Relaxed structures: R-3m Ca2PI(0001) on P42/nmc HfO2(101)

6 cells of Ca2PI(0001) on 4 of HfO2(101), with [1-100] along [1-1-1]; the film is strained by −2.6% and −4.0% in the plane and +2.2% along its normal. The learned potential PET-MAD placed the film on the substrate, for up to three pairs of terminations. DFT then relaxed up to 6 Å on each side of the interface, with the rest of the substrate held and the rest of the film rigid, and the same atoms of each slab alone.

The interface (36 Ca, 56 Hf, 18 I, 112 O and 18 P atoms), relaxed in r2SCAN+rVV10:
240
Lattice="3.5642 6.265 0 -10.6927 6.265 0 0 0 57.6" pbc="T T F"
O -8.926 5.682 6.679
O -5.362 5.683 6.679
O -1.798 5.683 6.679
O 1.766 5.683 6.679
O -3.564 2.238 6.883
O 0 2.238 6.883
O -7.128 8.503 6.883
O -3.564 8.503 6.883
Hf -1.788 1.302 7.514
Hf -8.917 7.567 7.514
Hf -5.352 7.567 7.514
Hf -1.788 7.567 7.514
Hf -7.116 4.524 7.61
Hf -3.552 4.524 7.61
Hf 0.012 4.524 7.61
Hf -7.116 10.789 7.61
O -5.343 3.644 8.195
O -1.779 3.644 8.195
O 1.786 3.644 8.195
O -5.343 9.909 8.195
O -0.006 0.114 8.439
O -7.134 6.379 8.439
O -3.57 6.379 8.439
O -0.006 6.379 8.439
O -1.786 1.509 9.581
O -8.915 7.774 9.581
O -5.35 7.774 9.581
O -1.786 7.774 9.581
O -7.126 4.261 9.844
O -3.562 4.261 9.844
O 0.002 4.262 9.844
O -7.126 10.527 9.844
Hf -5.347 3.38 10.44
Hf -1.783 3.38 10.44
Hf 1.781 3.38 10.44
Hf -5.347 9.645 10.44
Hf 0.001 0.277 10.484
Hf -7.127 6.542 10.484
Hf -3.563 6.542 10.484
Hf 0.001 6.542 10.484
O -8.91 5.679 11.067
O -5.346 5.679 11.067
O -1.782 5.679 11.067
O 1.782 5.679 11.067
O -3.564 2.149 11.334
O 0 2.149 11.334
O -7.128 8.414 11.334
O -3.564 8.414 11.334
O -5.346 3.565 12.524
O -1.782 3.565 12.524
O 1.782 3.565 12.524
O -5.346 9.83 12.524
O 0 0.022 12.808
O -7.128 6.287 12.808
O -3.564 6.287 12.808
O 0 6.287 12.808
Hf -3.564 2.3 13.399
Hf 0 2.3 13.399
Hf -8.911 5.433 13.399
Hf -5.346 5.433 13.399
Hf -1.782 5.433 13.399
Hf 1.782 5.433 13.399
Hf -7.128 8.565 13.399
Hf -3.564 8.565 13.399
O -1.782 1.446 13.99
O -8.911 7.711 13.99
O -5.346 7.712 13.99
O -1.782 7.712 13.99
O -3.564 4.168 14.274
O 0 4.168 14.274
O -7.128 10.433 14.274
O -3.564 10.433 14.274
O -8.911 5.593 15.455
O -5.346 5.593 15.455
O -1.782 5.593 15.455
O 1.782 5.593 15.455
O 0 2.05 15.739
O -7.128 8.315 15.739
O -3.564 8.315 15.739
O 0 8.315 15.739
Hf -1.782 1.196 16.33
Hf -7.128 4.328 16.33
Hf -3.564 4.328 16.33
Hf 0 4.328 16.33
Hf -8.911 7.461 16.33
Hf -5.346 7.461 16.33
Hf -1.782 7.461 16.33
Hf -7.128 10.593 16.33
O -5.346 3.474 16.921
O -1.782 3.474 16.921
O 1.782 3.474 16.921
O -5.346 9.739 16.921
O -7.128 6.196 17.205
O -3.564 6.196 17.205
O 0 6.196 17.205
O -7.128 12.461 17.205
O -1.782 1.356 18.386
O -8.911 7.621 18.386
O -5.346 7.621 18.386
O -1.782 7.621 18.386
O -3.564 4.077 18.671
O 0 4.077 18.671
O -7.128 10.342 18.671
O -3.564 10.342 18.671
Hf 0 0.091 19.261
Hf -5.346 3.223 19.261
Hf -1.782 3.223 19.261
Hf 1.782 3.223 19.261
Hf -7.128 6.356 19.261
Hf -3.564 6.356 19.261
Hf 0 6.356 19.261
Hf -5.346 9.488 19.261
O -8.911 5.502 19.852
O -5.346 5.502 19.852
O -1.782 5.502 19.852
O 1.782 5.502 19.852
O 0 1.959 20.136
O -7.128 8.224 20.136
O -3.564 8.224 20.136
O 0 8.224 20.136
O -5.412 3.376 21.332
O -1.788 3.36 21.305
O 1.777 3.378 21.326
O -5.36 9.653 21.337
O -7.124 6.081 21.583
O -3.549 6.109 21.584
O -0.007 6.108 21.61
O -7.1 12.41 21.61
Hf -5.326 5.256 22.128
Hf -3.53 2.098 22.22
Hf 0.039 2.105 22.226
Hf -1.776 5.209 22.169
Hf -8.9 5.272 22.243
Hf 1.805 5.264 22.173
Hf -3.556 8.418 22.227
Hf -7.068 8.463 22.203
O -1.758 1.261 22.785
O -5.331 7.477 22.79
O -8.806 7.555 22.842
O -1.789 7.553 22.841
O -3.554 3.979 23.035
O -0.067 3.959 23.08
O -7.166 10.33 23.066
O -3.686 10.287 23.133
O -5.32 5.321 24.174
O -1.843 5.413 24.204
O 1.633 5.428 24.181
O -9.057 5.492 24.307
O 0.064 1.71 24.462
O 0.023 8.119 24.469
O -3.597 8.173 24.513
O -6.986 8.281 24.484
Hf -5.283 7.116 25.028
Hf -1.734 7.287 25.043
Hf -8.711 7.419 25.048
Hf -3.552 4.161 25.089
Hf -0.015 4.269 25.121
Hf 1.863 7.249 25.11
Hf -3.593 10.429 25.177
Hf -7.11 10.528 25.169
O -5.341 3.225 25.735
O -1.741 3.244 25.655
O 1.763 3.246 25.713
O -7.085 6.157 25.856
O -5.34 9.718 25.938
O -3.663 6.043 25.985
O -0.184 6.079 26.029
O 3.119 5.959 26.137
I -9.253 7.133 28.537
I -2.406 2.557 28.671
I -5.935 4.723 28.705
Ca 0.066 2.708 30.721
Ca -3.515 4.745 30.749
Ca -7.032 6.878 30.746
Ca -6.936 11.264 30.8
Ca 0.139 7.029 30.919
Ca -3.396 9.123 30.921
P -8.167 9.087 32.13
P -1.067 4.859 32.17
P -4.614 6.953 32.18
P -1.043 0.694 32.314
P -8.203 4.889 32.331
P -4.631 2.774 32.392
Ca -2.211 2.802 33.732
Ca 1.325 4.841 33.654
Ca -5.798 4.909 33.738
Ca -2.263 6.909 33.695
Ca -9.338 7.021 33.701
Ca -5.828 9.032 33.662
I 0.146 2.788 36.014
I -3.418 4.876 36.014
I -6.983 6.965 36.014
I 0.146 6.965 36.014
I -3.418 9.053 36.014
I -6.983 11.141 36.014
Ca -1.049 0.701 38.331
Ca -4.613 2.789 38.331
Ca -8.177 4.878 38.331
Ca -1.049 4.878 38.331
Ca -4.613 6.966 38.331
Ca -8.177 9.054 38.331
P -2.23 2.79 39.785
P -5.794 4.878 39.785
P 1.334 4.878 39.785
P -9.358 6.966 39.785
P -2.23 6.966 39.785
P -5.794 9.055 39.785
Ca 0.152 2.791 41.24
Ca -3.412 4.879 41.24
Ca -6.976 6.968 41.24
Ca 0.152 6.968 41.24
Ca -3.412 9.056 41.24
Ca -6.976 11.144 41.24
I -1.042 0.7 43.557
I -4.606 2.788 43.557
I -8.171 4.876 43.557
I -1.042 4.876 43.557
I -4.606 6.965 43.557
I -8.171 9.053 43.557
Ca -2.251 2.743 45.822
Ca -5.815 4.831 45.822
Ca -9.38 6.919 45.822
Ca 1.363 4.926 45.889
Ca -2.201 7.014 45.889
Ca -5.765 9.102 45.889
P 0.161 2.787 47.197
P -3.403 4.876 47.197
P -6.967 6.964 47.197
P 0.156 6.968 47.412
P -3.409 9.056 47.412
P -6.973 11.144 47.412
Ca -1.072 4.781 48.682
Ca -4.636 6.869 48.682
Ca -8.2 8.957 48.682
Ca -0.958 0.818 48.842
Ca -4.522 2.907 48.842
Ca -8.086 4.995 48.842
I -2.134 2.907 50.945
I -5.698 4.995 50.945
I -9.262 7.084 50.945

The strained slab of R-3m Ca2PI(0001) alone (36 Ca, 18 I and 18 P atoms), relaxed in r2SCAN+rVV10:
72
Lattice="3.5642 6.265 0 -10.6927 6.265 0 0 0 35.84" pbc="T T F"
I -2.339 2.658 6.748
I -5.903 4.744 6.748
I -9.466 6.837 6.748
Ca 0.054 2.664 8.864
Ca -3.51 4.751 8.865
Ca -7.074 6.84 8.864
Ca 0.169 7.058 9.03
Ca -3.394 9.146 9.03
Ca -6.958 11.235 9.028
P -1.058 4.869 10.284
P -4.622 6.958 10.284
P -8.187 9.046 10.283
P -1.065 0.694 10.501
P -4.63 2.782 10.503
P -8.194 4.87 10.502
Ca 1.301 4.827 11.799
Ca -2.264 6.915 11.8
Ca -5.828 9.004 11.799
Ca -2.218 2.823 11.867
Ca -5.783 4.912 11.867
Ca -9.347 7.001 11.866
I 0.143 2.785 14.149
I -3.422 4.874 14.149
I -6.986 6.962 14.149
I 0.143 6.962 14.149
I -3.422 9.05 14.149
I -6.986 11.139 14.149
Ca -1.052 0.699 16.466
Ca -4.616 2.787 16.466
Ca -8.18 4.875 16.466
Ca -1.052 4.875 16.466
Ca -4.616 6.964 16.466
Ca -8.18 9.052 16.466
P -2.233 2.787 17.921
P -5.797 4.876 17.921
P 1.331 4.876 17.921
P -9.362 6.964 17.921
P -2.233 6.964 17.921
P -5.797 9.052 17.921
Ca 0.149 2.788 19.376
Ca -3.415 4.877 19.376
Ca -6.979 6.965 19.376
Ca 0.149 6.965 19.376
Ca -3.415 9.053 19.376
Ca -6.979 11.142 19.376
I -1.045 0.697 21.693
I -4.61 2.785 21.693
I -8.174 4.874 21.693
I -1.046 4.874 21.693
I -4.61 6.962 21.693
I -8.174 9.05 21.693
Ca -2.254 2.74 23.958
Ca -5.819 4.828 23.958
Ca 1.36 4.923 24.025
Ca -9.383 6.917 23.958
Ca -2.204 7.012 24.025
Ca -5.768 9.1 24.025
P 0.158 2.785 25.333
P -3.406 4.873 25.333
P -6.971 6.962 25.333
P 0.152 6.965 25.547
P -3.412 9.053 25.547
P -6.976 11.142 25.547
Ca -1.075 4.778 26.818
Ca -4.639 6.866 26.818
Ca -8.204 8.955 26.818
Ca -0.961 0.816 26.978
Ca -4.525 2.904 26.978
Ca -8.089 4.993 26.978
I -2.137 2.905 29.08
I -5.701 4.993 29.08
I -9.265 7.081 29.08
